Relaxed structures: P2/c ZnWO4(010) on Pmc21 ScAlN2(110) [wurtzite (10-10)]

3 cells of ZnWO4(010) on 2 of ScAlN2(110), with [001] along [001]; the film is strained by +0.6% and −3.0% in the plane and +1.4% along its normal. The learned potential PET-MAD placed the film on the substrate, for up to three pairs of terminations. DFT then relaxed up to 6 Å on each side of the interface, with the rest of the substrate held and the rest of the film rigid, and the same atoms of each slab alone.

The interface (28 Al, 56 N, 96 O, 28 Sc, 24 W and 24 Zn atoms), relaxed in r2SCAN+rVV10:
256
Lattice="4.9339 0 0 0 13.5687 0 0 0 56" pbc="T T F"
Sc 2.516 4.677 7.112
Sc 2.516 11.462 7.112
N 4.404 1.122 7.229
N 4.404 7.907 7.229
N 4.497 4.73 7.271
N 4.497 11.514 7.271
Al 2.668 1.223 7.594
Al 2.668 8.007 7.594
N 1.935 6.409 8.045
N 1.935 13.193 8.045
Sc 4.923 2.88 8.102
Al 0.035 6.357 8.078
Sc 4.923 9.665 8.102
Al 0.035 13.141 8.078
N 2.164 2.896 8.207
N 2.164 9.681 8.207
N 4.607 6.376 10.041
N 4.607 13.16 10.041
N 4.436 2.754 10.13
Al 2.566 2.873 10.124
Sc 2.455 6.293 10.072
N 4.436 9.538 10.13
Al 2.566 9.657 10.124
Sc 2.455 13.078 10.072
N 1.969 1.298 10.934
N 1.969 8.082 10.934
Al 0.078 1.21 11.004
Sc 4.924 4.517 11.047
Al 0.078 7.995 11.004
Sc 4.924 11.301 11.047
N 2.157 4.477 11.092
N 2.157 11.261 11.092
Sc 2.464 1.184 12.932
N 4.626 1.225 12.909
Sc 2.464 7.968 12.932
N 4.626 8.01 12.909
N 4.437 4.391 13.036
Al 2.559 4.495 12.977
N 4.437 11.176 13.036
Al 2.559 11.279 12.977
N 1.97 2.951 13.845
N 1.97 9.735 13.845
Al 0.092 2.847 13.903
Sc 4.931 6.158 13.948
Al 0.092 9.631 13.903
Sc 4.931 12.943 13.948
N 2.159 6.117 13.972
N 2.159 12.901 13.972
Sc 2.464 2.81 15.828
N 4.626 2.852 15.805
Sc 2.464 9.594 15.828
N 4.626 9.636 15.805
N 4.437 6.018 15.932
Al 2.559 6.121 15.874
N 4.437 12.802 15.932
Al 2.559 12.906 15.874
N 1.97 4.577 16.741
N 1.97 11.361 16.741
Sc 4.931 1 16.845
Al 0.092 4.473 16.799
Sc 4.931 7.785 16.845
Al 0.092 11.258 16.799
N 2.159 0.959 16.868
N 2.159 7.743 16.868
Sc 2.464 4.436 18.725
N 4.626 4.478 18.701
Sc 2.464 11.221 18.725
N 4.626 11.262 18.701
N 4.437 0.86 18.828
Al 2.559 0.963 18.77
N 4.437 7.644 18.828
Al 2.559 7.748 18.77
N 1.97 6.203 19.637
N 1.97 12.988 19.637
Sc 4.931 2.627 19.741
Al 0.092 6.1 19.695
Sc 4.931 9.411 19.741
Al 0.092 12.884 19.695
N 2.159 2.585 19.764
N 2.159 9.37 19.764
Sc 2.447 6.067 21.622
N 4.614 6.121 21.585
N 4.623 12.889 21.61
N 4.426 2.468 21.714
Al 2.545 2.559 21.651
N 4.453 9.326 21.717
Al 2.572 9.406 21.654
Sc 2.454 12.855 21.653
Al 0.116 7.753 22.537
N 1.984 7.86 22.469
Al 0.074 0.942 22.599
N 1.962 1.042 22.606
N 2.111 4.164 22.563
Sc 4.909 4.266 22.576
N 2.172 10.997 22.716
Sc 0.008 11.068 22.661
Al 2.478 4.262 24.447
Sc 2.508 7.713 24.445
N 4.663 7.799 24.411
N 4.575 0.983 24.509
N 4.348 4.182 24.541
Sc 2.391 1.01 24.624
Al 2.59 10.997 24.642
N 4.488 10.959 24.677
N 2.022 5.892 25.161
Al 0.014 2.658 25.343
Al 0.207 9.358 25.327
Sc 0.012 5.948 25.448
N 2.1 12.658 25.478
N 1.848 2.834 25.559
N 2.068 9.421 25.554
Sc 4.886 12.755 25.61
O 4.147 2.595 27.07
O 3.832 7.127 27.184
O 0.1 9.378 27.21
Zn 2.118 3.751 27.307
O 0.39 4.936 27.336
Zn 2.26 8.548 27.33
O 0.459 0.32 27.39
O 3.989 11.782 27.389
Zn 2.216 12.772 27.482
W 4.656 1.552 28.442
W 4.567 6.113 28.452
W 4.602 10.547 28.503
O 3.05 0.55 28.774
O 1.278 2.554 28.845
O 2.981 5.02 28.775
O 1.21 7.106 28.789
O 1.297 11.499 28.806
O 3.015 9.53 28.887
O 3.735 2.531 30.013
O 3.687 7.048 30.039
O 0.617 0.501 30.064
O 0.548 5.032 30.06
O 0.574 9.542 30.077
O 3.701 11.557 30.084
W 2.115 5.997 30.417
W 2.159 1.514 30.453
W 2.146 10.535 30.498
Zn 4.61 3.77 31.332
Zn 4.616 8.247 31.341
Zn 4.624 12.826 31.339
O 2.924 0.354 31.583
O 1.417 2.671 31.6
O 2.888 4.87 31.575
O 1.405 7.181 31.575
O 2.902 9.382 31.631
O 1.395 11.724 31.608
O 0.426 0.345 33.024
O 3.878 2.657 33.023
O 0.426 4.868 33.024
O 3.878 7.18 33.023
O 0.426 9.391 33.024
O 3.878 11.703 33.023
Zn 2.149 3.759 33.315
Zn 2.149 8.282 33.315
Zn 2.149 12.805 33.315
W 4.616 1.5 34.169
W 4.616 6.023 34.169
W 4.616 10.546 34.169
O 3.064 0.487 34.6
O 1.234 2.512 34.605
O 3.064 5.01 34.6
O 1.234 7.035 34.605
O 3.064 9.533 34.6
O 1.234 11.557 34.605
O 0.596 0.487 35.805
O 3.702 2.509 35.802
O 0.596 5.01 35.805
O 3.702 7.032 35.802
O 0.596 9.533 35.805
O 3.702 11.555 35.802
W 2.148 1.499 36.237
W 2.148 6.022 36.237
W 2.148 10.545 36.237
Zn 4.616 3.759 37.09
Zn 4.616 8.282 37.09
Zn 4.616 12.805 37.09
O 2.894 0.346 37.381
O 1.41 2.654 37.386
O 2.894 4.869 37.381
O 1.41 7.177 37.386
O 2.894 9.392 37.381
O 1.41 11.7 37.386
O 0.426 0.345 38.792
O 3.878 2.657 38.791
O 0.426 4.868 38.792
O 3.878 7.18 38.791
O 0.426 9.391 38.792
O 3.878 11.703 38.791
Zn 2.149 3.759 39.083
Zn 2.149 8.282 39.083
Zn 2.149 12.805 39.083
W 4.616 1.5 39.937
W 4.616 6.023 39.937
W 4.616 10.546 39.937
O 3.064 0.487 40.368
O 1.234 2.512 40.372
O 3.064 5.01 40.368
O 1.234 7.035 40.372
O 3.064 9.533 40.368
O 1.234 11.557 40.372
O 0.596 0.487 41.573
O 3.702 2.509 41.57
O 0.596 5.01 41.573
O 3.702 7.032 41.57
O 0.596 9.533 41.573
O 3.702 11.555 41.57
W 2.148 1.499 42.005
W 2.148 6.022 42.005
W 2.148 10.545 42.005
Zn 4.616 3.759 42.858
Zn 4.616 8.282 42.858
Zn 4.616 12.805 42.858
O 2.894 0.346 43.149
O 2.894 4.869 43.149
O 2.894 9.392 43.149
O 1.41 2.654 43.154
O 1.41 7.177 43.154
O 1.41 11.7 43.154
O 0.433 0.334 44.548
O 3.866 2.668 44.547
O 0.433 4.857 44.548
O 3.866 7.191 44.547
O 0.433 9.38 44.548
O 3.866 11.714 44.547
Zn 2.148 3.76 44.868
Zn 2.148 8.283 44.868
Zn 2.148 12.806 44.868
W 4.616 1.501 45.669
W 4.616 6.024 45.669
W 4.616 10.546 45.669
O 3.08 0.496 46.134
O 1.214 2.507 46.137
O 3.08 5.019 46.134
O 1.214 7.03 46.137
O 3.08 9.541 46.134
O 1.214 11.553 46.137
O 0.639 0.478 47.313
O 3.657 2.523 47.313
O 0.639 5.001 47.313
O 3.657 7.046 47.313
O 0.639 9.524 47.313
O 3.657 11.569 47.313
W 2.149 1.5 47.84
W 2.149 6.023 47.84
W 2.149 10.546 47.84
Zn 4.616 3.763 48.423
Zn 4.616 8.286 48.423
Zn 4.616 12.809 48.423
O 3.055 0.398 48.909
O 1.246 2.604 48.91
O 3.055 4.92 48.909
O 1.246 7.127 48.91
O 3.055 9.443 48.909
O 1.246 11.65 48.91

The strained slab of P2/c ZnWO4(010) alone (96 O, 24 W and 24 Zn atoms), relaxed in r2SCAN+rVV10:
144
Lattice="4.9339 0 0 0 13.5687 0 0 0 35.84" pbc="T T F"
O 0.582 0.389 7.092
O 3.728 2.601 7.091
O 0.582 4.912 7.092
O 3.728 7.124 7.091
O 0.582 9.435 7.092
O 3.728 11.647 7.091
Zn 2.155 3.756 7.574
Zn 2.155 8.279 7.575
Zn 2.155 12.802 7.575
W 4.622 1.495 8.166
W 4.622 6.018 8.166
W 4.622 10.541 8.166
O 3.111 0.471 8.688
O 1.199 2.519 8.688
O 3.111 4.994 8.688
O 1.199 7.042 8.688
O 3.111 9.517 8.688
O 1.199 11.565 8.688
O 0.617 0.49 9.863
O 3.693 2.5 9.862
O 0.616 5.013 9.863
O 3.693 7.022 9.862
O 0.616 9.536 9.863
O 3.692 11.546 9.862
W 2.155 1.494 10.327
W 2.155 6.017 10.327
W 2.155 10.54 10.327
Zn 4.622 3.756 11.134
Zn 4.622 8.278 11.134
Zn 4.622 12.801 11.134
O 2.91 0.332 11.45
O 1.4 2.657 11.451
O 2.91 4.855 11.45
O 1.4 7.18 11.451
O 2.91 9.378 11.45
O 1.4 11.702 11.451
O 0.43 0.339 12.857
O 3.882 2.65 12.856
O 0.43 4.862 12.857
O 3.882 7.173 12.856
O 0.43 9.385 12.857
O 3.882 11.696 12.856
Zn 2.153 3.752 13.148
Zn 2.153 8.275 13.148
Zn 2.153 12.798 13.148
W 4.62 1.493 14.002
W 4.62 6.016 14.002
W 4.62 10.539 14.002
O 3.068 0.481 14.434
O 1.239 2.505 14.438
O 3.068 5.004 14.434
O 1.239 7.028 14.438
O 3.068 9.527 14.434
O 1.239 11.551 14.438
O 0.6 0.48 15.638
O 3.706 2.503 15.635
O 0.6 5.003 15.638
O 3.706 7.026 15.635
O 0.6 9.526 15.638
O 3.706 11.549 15.635
W 2.152 1.492 16.07
W 2.152 6.015 16.07
W 2.152 10.538 16.07
Zn 4.62 3.752 16.923
Zn 4.62 8.275 16.923
Zn 4.62 12.798 16.923
O 2.898 0.339 17.214
O 1.414 2.647 17.219
O 2.898 4.862 17.214
O 1.414 7.17 17.219
O 2.898 9.385 17.214
O 1.414 11.693 17.219
O 0.43 0.339 18.625
O 3.882 2.65 18.623
O 0.43 4.862 18.625
O 3.882 7.173 18.623
O 0.43 9.385 18.625
O 3.882 11.696 18.623
Zn 2.153 3.752 18.916
Zn 2.153 8.275 18.916
Zn 2.153 12.798 18.916
W 4.62 1.493 19.77
W 4.62 6.016 19.77
W 4.62 10.539 19.77
O 3.068 0.481 20.201
O 1.239 2.505 20.205
O 3.068 5.004 20.201
O 1.239 7.028 20.205
O 3.068 9.527 20.201
O 1.239 11.551 20.205
O 0.6 0.48 21.406
O 3.706 2.503 21.403
O 0.6 5.003 21.406
O 3.706 7.026 21.403
O 0.6 9.526 21.406
O 3.706 11.549 21.403
W 2.152 1.492 21.838
W 2.152 6.015 21.838
W 2.152 10.538 21.838
Zn 4.62 3.752 22.691
Zn 4.62 8.275 22.691
Zn 4.62 12.798 22.691
O 2.898 0.339 22.982
O 1.414 2.647 22.986
O 2.898 4.862 22.982
O 1.414 7.17 22.986
O 2.898 9.385 22.982
O 1.414 11.693 22.986
O 0.438 0.328 24.381
O 3.87 2.661 24.38
O 0.438 4.851 24.381
O 3.87 7.184 24.38
O 0.438 9.373 24.381
O 3.87 11.707 24.38
Zn 2.152 3.753 24.701
Zn 2.152 8.276 24.701
Zn 2.152 12.799 24.701
W 4.62 1.494 25.503
W 4.62 6.017 25.503
W 4.62 10.54 25.503
O 3.085 0.489 25.967
O 1.219 2.501 25.97
O 3.085 5.012 25.967
O 1.219 7.024 25.97
O 3.085 9.535 25.967
O 1.219 11.546 25.97
O 0.643 0.472 27.146
O 3.661 2.516 27.146
O 0.643 4.995 27.146
O 3.661 7.039 27.146
O 0.643 9.518 27.146
O 3.661 11.562 27.146
W 2.153 1.493 27.673
W 2.153 6.016 27.673
W 2.153 10.539 27.673
Zn 4.62 3.756 28.256
Zn 4.62 8.279 28.256
Zn 4.62 12.802 28.256
O 3.059 0.391 28.742
O 1.251 2.598 28.743
O 3.059 4.914 28.742
O 1.251 7.121 28.743
O 3.059 9.437 28.742
O 1.251 11.644 28.743
